Relaxed structures: I41md TaP(101) on Fd-3m PrMg2(110)

5 cells of TaP(101) on 2 of PrMg2(110), with [15-1] along [1-1-2]; the film is strained by +4.8% and +3.9% in the plane and −2.6% along its normal. The learned potential PET-MAD placed the film on the substrate, for up to three pairs of terminations. DFT then relaxed up to 6 Å on each side of the interface, with the rest of the substrate held and the rest of the film rigid, and the same atoms of each slab alone.

The interface (32 Mg, 40 P, 16 Pr and 40 Ta atoms), relaxed in r2SCAN+rVV10:
128
Lattice="6.1441 8.689 0 -6.1441 8.689 0 0 0 38.4" pbc="T T F"
Mg -0.004 7.736 7.396
Mg -3.07 11.8 7.393
Mg 3.074 11.8 7.393
Mg -0.004 16.425 7.396
Pr 0.006 2.153 8.89
Mg -1.541 5.428 8.859
Mg 1.53 5.422 8.854
Pr -3.082 8.7 8.892
Pr 3.062 8.7 8.892
Pr 0.006 10.842 8.89
Mg -1.541 14.117 8.859
Mg 1.53 14.111 8.854
Mg -0.001 7.617 10.411
Mg -3.072 11.924 10.407
Mg 3.072 11.924 10.407
Mg -0.001 16.306 10.411
Pr -0.006 4.339 11.929
Pr -3.071 6.522 11.924
Pr 3.073 6.522 11.924
Mg -4.606 9.772 11.949
Mg -1.536 9.775 11.948
Mg 1.538 9.772 11.949
Mg 4.608 9.775 11.948
Pr -0.006 13.028 11.929
Mg -3.076 11.985 13.424
Mg 3.084 11.979 13.429
Mg 0.002 7.606 13.484
Mg -0.02 16.226 13.486
Pr -3.082 8.725 14.939
Pr 0.023 1.951 14.994
Mg 1.528 5.434 15.032
Pr 0.005 10.899 15.037
Mg -1.543 5.506 15.139
Pr 3.044 8.672 15.069
Mg -1.494 14.06 15.111
Mg 1.593 14.157 15.064
Mg -3.323 11.837 16.32
Mg 3.317 11.758 16.337
Mg 0.083 7.692 16.508
Mg 0.032 16.225 16.699
Mg 4.39 9.461 18.054
Mg -1.419 10.807 18.115
Pr 3.259 6.128 18.238
Pr -2.84 7.449 18.247
Pr -0.041 4.34 18.288
Mg -4.893 10.067 18.308
Pr 1.127 13.035 18.344
Mg 1.347 9.364 18.665
P 5.221 7.536 19.832
P -0.994 2.31 19.902
P -1.132 12.805 19.893
P -1.097 6.047 19.988
P -1.032 9.212 19.957
P 1.981 4.175 20.508
P 1.934 11.109 20.536
P -4.158 5.885 20.586
P 1.971 7.555 20.574
P -4.164 9.258 20.585
Ta -2.358 4.13 21.167
Ta 3.781 9.286 21.175
Ta -2.392 11.045 21.215
Ta 3.786 5.862 21.291
Ta -2.406 7.6 21.365
Ta 0.573 2.378 21.877
Ta 0.55 5.837 21.874
Ta 0.556 9.331 21.909
Ta 0.516 12.809 21.88
Ta 0.525 16.269 21.901
P 4.362 11.063 22.949
P -1.781 5.792 23.009
P 4.362 7.627 22.991
P -1.772 9.367 23.021
P -1.793 12.77 22.994
P 1.05 4.108 23.721
P 1.056 7.588 23.721
P -5.095 9.329 23.722
P 1.05 11.067 23.715
P 1.051 14.533 23.721
Ta 2.925 5.851 24.233
Ta -3.22 7.581 24.248
Ta 2.925 9.336 24.222
Ta -3.231 11.063 24.24
Ta 2.921 12.786 24.225
Ta -0.344 2.378 25.047
Ta -0.344 5.854 25.047
Ta -0.344 9.329 25.047
Ta -0.344 12.805 25.047
Ta -0.344 16.28 25.047
P -2.729 5.842 26.05
P 3.415 7.58 26.05
P -2.729 9.318 26.05
P 3.415 11.056 26.05
P -2.729 12.794 26.05
P 0.054 0.635 26.874
P 0.054 4.111 26.874
P 0.054 7.586 26.874
P 0.054 11.062 26.874
P 0.054 14.538 26.874
Ta 1.934 5.848 27.263
Ta -4.21 7.586 27.263
Ta 1.934 9.323 27.263
Ta -4.21 11.061 27.263
Ta 1.934 12.799 27.263
Ta -1.309 2.371 28.2
Ta -1.309 5.847 28.2
Ta 4.835 7.584 28.2
Ta -1.309 9.322 28.2
Ta -1.309 12.798 28.2
P 2.397 4.112 28.991
P -3.747 5.85 28.991
P 2.397 7.588 28.991
P -3.747 9.325 28.991
P 2.397 11.063 28.991
P -0.838 4.11 30.191
P -0.838 7.585 30.191
P 5.306 9.323 30.191
P -0.838 11.061 30.191
P -0.838 14.537 30.191
Ta 1.198 2.374 30.352
Ta 1.198 5.849 30.352
Ta -4.947 7.587 30.352
Ta 1.197 9.325 30.352
Ta 1.198 12.8 30.352
Ta -2.604 5.848 31.023
Ta 3.54 7.586 31.023
Ta -2.604 9.324 31.023
Ta 3.54 11.061 31.023
Ta -2.604 12.799 31.023

The strained slab of I41md TaP(101) alone (40 P and 40 Ta atoms), relaxed in r2SCAN+rVV10:
80
Lattice="6.1441 8.689 0 -6.1441 8.689 0 0 0 25.6" pbc="T T F"
P -0.882 2.355 7.276
P -0.881 5.83 7.276
P 5.263 7.568 7.276
P -0.882 9.306 7.276
P -0.882 12.781 7.276
P 2.009 4.092 7.964
P 2.009 7.568 7.964
P -4.135 9.306 7.964
P 2.009 11.043 7.963
P 2.009 14.519 7.964
Ta -2.315 4.092 8.453
Ta 3.829 5.83 8.453
Ta -2.315 7.568 8.453
Ta 3.829 9.306 8.453
Ta -2.314 11.043 8.453
Ta 0.611 2.354 9.169
Ta 0.611 5.83 9.169
Ta 0.611 9.306 9.169
Ta 0.611 12.781 9.169
Ta 0.611 16.257 9.169
P -1.786 5.83 10.274
P 4.358 7.568 10.274
P -1.786 9.306 10.274
P 4.358 11.043 10.274
P -1.786 12.781 10.274
P 1.047 4.092 11.07
P 1.047 7.568 11.07
P -5.097 9.306 11.07
P 1.047 11.044 11.07
P 1.047 14.519 11.07
Ta 2.929 5.828 11.55
Ta -3.215 7.566 11.55
Ta 2.929 9.304 11.55
Ta -3.215 11.042 11.55
Ta 2.929 12.779 11.55
Ta -0.358 2.358 12.366
Ta -0.358 5.834 12.366
Ta -0.358 9.309 12.366
Ta -0.358 12.785 12.366
Ta -0.358 16.261 12.366
P -2.742 5.822 13.369
P 3.402 7.56 13.369
P -2.742 9.298 13.369
P 3.402 11.036 13.369
P -2.742 12.774 13.369
P 0.041 0.615 14.193
P 0.041 4.091 14.193
P 0.041 7.566 14.193
P 0.041 11.042 14.193
P 0.041 14.518 14.193
Ta 1.921 5.828 14.582
Ta -4.223 7.566 14.582
Ta 1.921 9.303 14.582
Ta -4.223 11.041 14.582
Ta 1.921 12.779 14.582
Ta -1.322 2.351 15.519
Ta -1.322 5.827 15.519
Ta 4.822 7.564 15.519
Ta -1.322 9.302 15.519
Ta -1.322 12.778 15.519
P 2.384 4.092 16.311
P -3.76 5.83 16.311
P 2.384 7.568 16.311
P -3.76 9.305 16.311
P 2.383 11.043 16.311
P -0.851 4.09 17.51
P -0.851 7.566 17.51
P 5.293 9.303 17.51
P -0.851 11.041 17.51
P -0.851 14.517 17.51
Ta 1.184 2.354 17.671
Ta 1.184 5.829 17.671
Ta -4.96 7.567 17.671
Ta 1.184 9.305 17.671
Ta 1.184 12.78 17.671
Ta -2.617 5.828 18.342
Ta 3.527 7.566 18.342
Ta -2.617 9.304 18.342
Ta 3.527 11.041 18.342
Ta -2.617 12.779 18.342

The interface (32 Mg, 40 P, 16 Pr and 40 Ta atoms), relaxed in r2SCAN+rVV10:
128
Lattice="6.1441 8.689 0 -6.1441 8.689 0 0 0 38.4" pbc="T T F"
Mg -0.004 7.838 7.295
Mg -0.003 16.527 7.295
Mg -1.54 5.521 8.743
Mg 1.525 5.519 8.741
Mg -1.54 14.21 8.743
Mg 1.525 14.208 8.741
Pr 0.003 2.22 8.844
Pr -3.078 8.723 8.762
Pr 3.066 8.723 8.762
Pr 0.003 10.909 8.844
Mg -3.072 11.942 10.161
Mg 3.072 11.942 10.161
Mg -0.002 7.669 10.285
Mg -0.002 16.358 10.285
Pr -0.003 4.306 11.707
Pr -0.003 12.995 11.707
Pr -3.077 6.531 11.781
Pr 3.067 6.531 11.781
Mg -4.598 9.789 11.801
Mg -1.542 9.796 11.801
Mg 1.546 9.789 11.801
Mg 4.602 9.796 11.801
Mg 0 7.603 13.33
Mg -3.072 11.947 13.33
Mg 3.072 11.947 13.33
Mg 0 16.292 13.33
Pr -0.011 10.778 14.748
Mg -1.54 14.119 14.822
Pr -0.021 2.146 14.929
Mg -1.546 5.425 14.895
Pr 3.09 8.612 14.858
Mg 1.539 14.149 14.866
Mg 1.499 5.403 14.955
Pr -3.027 8.727 14.991
Mg -3.074 11.937 16.301
Mg 3.064 11.901 16.283
Mg -0.045 7.519 16.416
Mg -0.012 16.334 16.36
Mg 1.606 9.592 17.596
Pr -0.027 12.829 17.653
Mg -4.751 10.036 17.98
Pr -0.292 4.495 18.172
Mg -1.408 9.584 18.176
Mg 4.602 9.741 18.177
Pr 3.371 6.585 18.283
Pr -3.552 6.73 18.469
Mg 2.649 11.941 19.107
Mg -2.715 11.982 19.107
P 1.117 6.635 19.931
P -4.914 8.509 20.031
P 1.1 10.171 19.979
P 1.225 3.163 20.119
P 1.164 13.655 20.084
P 4.147 8.439 20.562
P -1.892 6.638 20.735
P -1.971 10.13 20.739
P -1.956 13.707 20.729
P -1.823 3.259 20.803
Ta -0.143 1.435 21.331
Ta -0.144 8.41 21.302
Ta -0.181 11.914 21.332
Ta -0.146 15.424 21.272
Ta -0.083 4.962 21.413
Ta -3.345 4.973 22.033
Ta 2.732 6.719 21.955
Ta -3.357 8.399 22.024
Ta 2.77 10.167 21.982
Ta -3.362 11.906 22.077
P 0.445 3.172 23.127
P 0.448 6.727 23.113
P -5.704 8.408 23.089
P 0.448 10.175 23.079
P 0.434 13.673 23.09
P 3.272 4.981 23.834
P 3.27 8.439 23.808
P 3.279 11.896 23.836
P -2.856 6.688 23.861
P -2.861 10.154 23.851
Ta -1.001 1.459 24.34
Ta -0.987 8.436 24.339
Ta -0.99 11.916 24.335
Ta -1.004 15.385 24.333
Ta -0.983 4.947 24.353
Ta 1.881 3.221 25.156
Ta 1.88 6.696 25.156
Ta -4.263 8.434 25.156
Ta 1.88 10.172 25.156
Ta 1.881 13.648 25.156
P -0.504 3.21 26.159
P -0.504 6.685 26.159
P 5.64 8.423 26.159
P -0.504 10.161 26.159
P -0.504 13.636 26.159
P 2.279 4.954 26.983
P -3.865 6.691 26.983
P 2.279 8.429 26.983
P -3.865 10.167 26.983
P 2.279 11.905 26.983
Ta -1.985 4.953 27.372
Ta 4.159 6.691 27.372
Ta -1.985 8.428 27.372
Ta 4.159 10.166 27.372
Ta -1.985 11.904 27.372
Ta 0.916 3.214 28.309
Ta 0.916 6.689 28.309
Ta -5.228 8.427 28.309
Ta 0.916 10.165 28.309
Ta 0.916 13.641 28.309
P -1.522 3.217 29.1
P -1.522 6.692 29.1
P 4.622 8.43 29.1
P -1.522 10.168 29.1
P -1.522 13.644 29.1
P 1.387 4.953 30.3
P 1.387 8.428 30.3
P -4.757 10.166 30.3
P 1.387 11.904 30.3
P 1.387 15.379 30.3
Ta -2.722 4.954 30.46
Ta 3.422 6.692 30.46
Ta -2.722 8.43 30.46
Ta 3.422 10.168 30.46
Ta -2.722 11.905 30.46
Ta -0.379 3.215 31.132
Ta -0.379 6.691 31.132
Ta 5.765 8.429 31.132
Ta -0.379 10.166 31.132
Ta -0.379 13.642 31.132

The interface (32 Mg, 40 P, 16 Pr and 40 Ta atoms), relaxed in r2SCAN+rVV10:
128
Lattice="6.1441 8.689 0 -6.1441 8.689 0 0 0 35.84" pbc="T T F"
Mg -4.607 9.777 6.606
Mg -1.54 9.77 6.604
Mg 1.537 9.777 6.606
Mg 4.605 9.77 6.604
Pr -0.004 4.278 6.707
Pr -3.067 6.571 6.702
Pr 3.077 6.571 6.702
Pr -0.004 12.967 6.707
Mg 0.001 7.534 7.957
Mg -3.07 12.007 7.963
Mg 3.074 12.007 7.963
Mg 0.001 16.223 7.957
Pr -0.004 2.231 9.483
Pr -3.076 8.629 9.486
Pr 3.068 8.629 9.486
Pr -0.004 10.92 9.483
Mg -1.532 5.428 9.591
Mg 1.537 5.433 9.59
Mg -1.532 14.117 9.591
Mg 1.537 14.121 9.59
Mg 0 7.603 11.087
Mg -3.072 11.947 11.087
Mg 3.072 11.947 11.087
Mg 0 16.292 11.087
Pr 3.087 6.547 12.494
Pr -0.071 4.277 12.561
Mg 1.541 9.757 12.614
Mg 4.618 9.771 12.636
Pr 0.005 12.962 12.56
Pr -2.985 6.57 12.671
Mg -4.606 9.748 12.653
Mg -1.523 9.743 12.703
Mg 3.095 11.932 14.041
Mg -3.076 11.865 14.061
Mg 0.005 7.657 14.224
Mg 0.013 16.342 14.17
Mg 1.513 5.349 15.286
Mg -1.528 14.055 15.386
Mg 1.54 14.151 15.423
Pr 3.121 8.69 15.73
Mg -1.555 5.557 15.898
Pr 0.212 10.785 16.167
Pr -3.175 8.627 16.268
Pr -0.168 2.2 16.375
Mg 2.893 12.011 16.791
Mg -3.153 12.074 16.837
Mg 0.634 7.297 17.146
Mg -0.195 15.981 17.113
P 4.611 9.053 18.148
P -1.582 14.102 18.059
P -1.375 3.947 18.174
P -1.573 7.212 18.189
P -1.64 10.598 18.196
P 1.459 9.034 18.743
P 1.353 12.425 18.739
P 1.49 5.477 18.806
P -4.617 7.273 18.835
P -4.608 10.69 18.77
Ta -2.901 5.482 19.434
Ta 3.26 7.253 19.386
Ta 3.269 10.74 19.404
Ta -2.88 8.937 19.563
Ta -2.876 12.445 19.559
Ta 0.062 0.3 20.119
Ta 0.097 3.752 20.143
Ta 0.019 10.703 20.097
Ta 0.026 14.189 20.082
Ta 0.046 7.239 20.152
P -2.279 3.751 21.199
P 3.869 5.556 21.213
P -2.278 7.168 21.239
P 3.854 8.986 21.188
P -2.279 10.703 21.261
P 0.552 8.98 21.941
P 0.543 12.455 21.925
P 0.55 15.918 21.941
P 0.565 2.01 21.965
P 0.563 5.502 21.961
Ta 2.423 10.71 22.447
Ta 2.437 3.769 22.465
Ta -3.73 5.475 22.457
Ta 2.426 7.254 22.451
Ta -3.717 8.954 22.476
Ta -0.84 3.763 23.272
Ta -0.84 7.238 23.272
Ta 5.304 8.976 23.272
Ta -0.84 10.714 23.272
Ta -0.84 14.19 23.272
P 2.92 5.489 24.276
P -3.224 7.227 24.276
P 2.92 8.965 24.276
P -3.224 10.703 24.276
P 2.92 12.441 24.276
P -0.442 2.02 25.099
P -0.442 5.495 25.099
P -0.442 8.971 25.099
P -0.442 12.447 25.099
P -0.442 15.922 25.099
Ta 1.439 3.757 25.489
Ta 1.439 7.232 25.489
Ta -4.705 8.97 25.489
Ta 1.439 10.708 25.489
Ta 1.439 14.184 25.489
Ta -1.805 3.756 26.425
Ta -1.805 7.231 26.425
Ta 4.34 8.969 26.425
Ta -1.804 10.707 26.425
Ta -1.804 14.183 26.425
P 1.901 5.497 27.217
P -4.243 7.234 27.217
P 1.901 8.972 27.217
P -4.243 10.71 27.217
P 1.901 12.448 27.217
P -1.334 2.019 28.417
P -1.334 5.495 28.417
P 4.81 7.232 28.417
P -1.334 8.97 28.417
P -1.334 12.446 28.417
Ta 0.702 3.758 28.577
Ta 0.702 7.234 28.577
Ta -5.442 8.972 28.577
Ta 0.702 10.71 28.577
Ta 0.702 14.185 28.577
Ta 3.044 5.495 29.249
Ta -3.1 7.233 29.249
Ta 3.044 8.97 29.249
Ta -3.1 10.708 29.249
Ta 3.044 12.446 29.249
